Relaxed structures: Ni(001) on B2O3(01−11) (trigonal boria structure)

The metal film is strained to fit the substrate, and the learned potential PET-MAD placed it. DFT then relaxed the substrate's upper half and the film's two nearest planes, with the rest of the film rigid.

The substrate's slab alone (54 B and 81 O atoms), relaxed in r2SCAN+rVV10:
135
Lattice="2.1619 9.0341 0 -12.9715 0 0 0 0 27.251" pbc="T T F"
O -11.2 1.654 5.5
O -6.876 1.654 5.5
O -2.552 1.654 5.5
O -9.105 8.329 5.776
O -4.781 8.329 5.776
O -0.458 8.329 5.776
B -10.619 0.506 5.929
B -6.295 0.506 5.929
B -1.971 0.506 5.929
O -8.33 3.383 6.043
O -4.006 3.383 6.043
O 0.318 3.383 6.043
B -8.817 4.572 6.436
B -4.493 4.572 6.436
B -0.169 4.572 6.436
O -10.181 4.724 6.381
O -5.858 4.724 6.381
O -1.534 4.724 6.381
B -11.759 2.461 6.46
B -7.436 2.461 6.46
B -3.112 2.461 6.46
O -9.509 0.568 6.755
O -5.186 0.568 6.755
O -0.862 0.568 6.755
O -8.018 5.652 6.752
O -3.695 5.652 6.752
O 0.629 5.652 6.752
B -10.969 5.764 6.763
B -6.646 5.764 6.763
B -2.322 5.764 6.763
B -9.37 7.736 6.985
B -5.046 7.736 6.985
B -0.722 7.736 6.985
O -10.468 6.954 7.183
O -6.144 6.954 7.183
O -1.82 6.954 7.183
O -11.453 2.213 7.79
O -7.129 2.213 7.79
O -2.806 2.213 7.79
B -9.818 0.044 7.98
B -5.494 0.044 7.98
B -1.17 0.044 7.98
O -8.699 8.184 8.108
O -4.375 8.184 8.108
O -0.051 8.184 8.108
O -8.79 3.432 8.932
O -4.467 3.432 8.932
O -0.143 3.432 8.932
B -12.043 2.578 8.971
B -7.719 2.578 8.971
B -3.395 2.578 8.971
O -9.113 0.453 9.068
O -4.789 0.453 9.068
O -0.466 0.453 9.068
O -10.483 4.891 9.532
O -6.159 4.891 9.532
O -1.835 4.891 9.532
B -9.447 4.095 9.93
B -5.123 4.095 9.93
B -0.8 4.095 9.93
O -8.012 6.233 9.938
O -3.688 6.233 9.938
O 0.635 6.233 9.938
B -10.973 6.078 9.995
B -6.649 6.078 9.995
B -2.326 6.078 9.995
O -11.463 2.162 10.154
O -7.139 2.162 10.154
O -2.815 2.162 10.154
O -10.175 7.152 10.309
O -5.851 7.152 10.309
O -1.527 7.152 10.309
B -8.81 7.3 10.263
B -4.486 7.3 10.263
B -0.162 7.3 10.263
B -9.415 0.202 10.393
B -5.091 0.202 10.393
B -0.767 0.202 10.393
O -8.306 8.461 10.788
O -3.982 8.461 10.788
O 0.342 8.461 10.788
O -9.111 3.875 11.239
O -4.787 3.875 11.239
O -0.463 3.875 11.239
B -12.025 1.74 11.34
B -7.701 1.74 11.34
B -3.377 1.74 11.34
O -8.756 0.865 11.387
O -4.432 0.865 11.387
O -0.108 0.865 11.387
O -10.841 5.208 12.191
O -6.517 5.208 12.191
O -2.193 5.208 12.191
B -9.808 4.301 12.323
B -5.484 4.301 12.323
B -1.16 4.301 12.323
O -11.442 2.121 12.519
O -7.118 2.121 12.519
O -2.794 2.121 12.519
O -8.297 6.427 13.112
O -3.974 6.427 13.112
O 0.35 6.427 13.112
B -11.519 5.652 13.313
B -7.196 5.652 13.313
B -2.872 5.652 13.313
O -9.506 3.777 13.55
O -5.182 3.777 13.55
O -0.859 3.777 13.55
B -8.8 7.614 13.538
B -4.476 7.614 13.538
B -0.152 7.614 13.538
O -10.173 7.727 13.546
O -5.849 7.727 13.546
O -1.525 7.727 13.546
B -11.752 1.88 13.849
B -7.428 1.88 13.849
B -3.105 1.88 13.849
O -8.012 8.65 13.934
O -3.688 8.65 13.934
O 0.636 8.65 13.934
B -6.648 8.806 13.871
B -2.324 8.806 13.871
B 2 8.806 13.871
O -12.647 0.96 14.269
O -8.323 0.96 14.269
O -3.999 0.96 14.269
B -10.616 3.842 14.373
B -6.292 3.842 14.373
B -1.968 3.842 14.373
O -11.263 5.054 14.521
O -6.94 5.054 14.521
O -2.616 5.054 14.521
O -11.199 2.695 14.806
O -6.875 2.695 14.806
O -2.551 2.695 14.806

The strained film alone (76 Ni atoms), relaxed in r2SCAN+rVV10:
76
Lattice="2.1619 9.0341 0 -12.9715 0 0 0 0 27.251" pbc="T T F"
Ni -0.516 0.093 17.148
Ni -5.864 0.569 17.148
Ni -11.212 1.044 17.148
Ni -3.588 1.52 17.148
Ni -8.936 1.995 17.148
Ni -1.312 2.471 17.148
Ni -6.66 2.946 17.148
Ni -12.008 3.422 17.148
Ni -4.385 3.897 17.148
Ni -9.733 4.373 17.148
Ni -2.109 4.848 17.148
Ni -7.457 5.323 17.148
Ni 0.167 5.799 17.148
Ni -5.181 6.274 17.148
Ni -10.529 6.75 17.148
Ni -2.905 7.225 17.148
Ni -8.253 7.701 17.148
Ni -0.63 8.176 17.148
Ni -5.978 8.652 17.148
Ni -9.676 0.331 18.798
Ni -2.052 0.806 18.798
Ni -7.4 1.282 18.798
Ni 0.224 1.757 18.798
Ni -5.124 2.233 18.798
Ni -10.472 2.708 18.798
Ni -2.849 3.183 18.798
Ni -8.197 3.659 18.798
Ni -0.573 4.134 18.798
Ni -5.921 4.61 18.798
Ni -11.269 5.085 18.798
Ni -3.645 5.561 18.798
Ni -8.993 6.036 18.798
Ni -1.369 6.512 18.798
Ni -6.717 6.987 18.798
Ni 0.906 7.463 18.798
Ni -4.442 7.938 18.798
Ni -9.79 8.414 18.798
Ni -2.166 8.889 18.798
Ni -0.517 0.092 20.547
Ni -5.865 0.567 20.547
Ni -11.213 1.042 20.547
Ni -3.59 1.518 20.547
Ni -8.937 1.993 20.547
Ni -1.314 2.469 20.547
Ni -6.662 2.944 20.547
Ni -12.01 3.42 20.547
Ni -4.386 3.895 20.547
Ni -9.734 4.371 20.547
Ni -2.11 4.846 20.547
Ni -7.458 5.322 20.547
Ni 0.165 5.797 20.547
Ni -5.183 6.273 20.547
Ni -10.53 6.748 20.547
Ni -2.907 7.224 20.547
Ni -8.255 7.699 20.547
Ni -0.631 8.175 20.547
Ni -5.979 8.65 20.547
Ni -9.677 0.329 22.28
Ni -2.053 0.805 22.28
Ni -7.401 1.28 22.28
Ni 0.222 1.756 22.28
Ni -5.126 2.231 22.28
Ni -10.474 2.707 22.28
Ni -2.85 3.182 22.28
Ni -8.198 3.658 22.28
Ni -0.574 4.133 22.28
Ni -5.922 4.608 22.28
Ni -11.27 5.084 22.28
Ni -3.647 5.559 22.28
Ni -8.994 6.035 22.28
Ni -1.371 6.51 22.28
Ni -6.719 6.986 22.28
Ni 0.905 7.461 22.28
Ni -4.443 7.937 22.28
Ni -9.791 8.412 22.28
Ni -2.167 8.888 22.28
